Relaxed crystal structures

MgRu4Si3 (P4/mmm), relaxed in r2SCAN:
{"group": "P4/mmm", "cell": {"a": 4.145, "c": 5.912}, "sites": [["Mg", "1a", 0, 0, 0], ["Ru", "4i", 0, 0.5, 0.263], ["Si", "1b", 0, 0, 0.5], ["Si", "1c", 0.5, 0.5, 0], ["Si", "1d", 0.5, 0.5, 0.5]]}

MgRu4Si3 (Im-3m), relaxed in r2SCAN:
{"group": "Im-3m", "cell": {"a": 5.871}, "sites": [["Mg", "2a", 0, 0, 0], ["Si", "6b", 0, 0.5, 0.5], ["Ru", "8c", 0.25, 0.25, 0.25]]}

Pr3Cu4Si4 (Immm), relaxed in r2SCAN:
{"group": "Immm", "cell": {"a": 4.144, "b": 4.201, "c": 23.738}, "sites": [["Pr", "2a", 0, 0, 0], ["Pr", "4j", 0.5, 0, 0.1516], ["Cu", "4i", 0, 0, 0.2498], ["Cu", "4j", 0.5, 0, 0.4028], ["Si", "4i", 0, 0, 0.4492], ["Si", "4j", 0.5, 0, 0.3032]]}

Li2Sm2Si3 (Cmcm), relaxed in r2SCAN:
{"group": "Cmcm", "cell": {"a": 4.352, "b": 18.314, "c": 6.76}, "sites": [["Li", "8f", 0, 0.1893, 0.0603], ["Sm", "4c", 0, 0.3422, 0.25], ["Sm", "4c", 0, 0.5524, 0.25], ["Si", "4c", 0, 0.7198, 0.25], ["Si", "8f", 0, 0.0581, 0.5747]]}
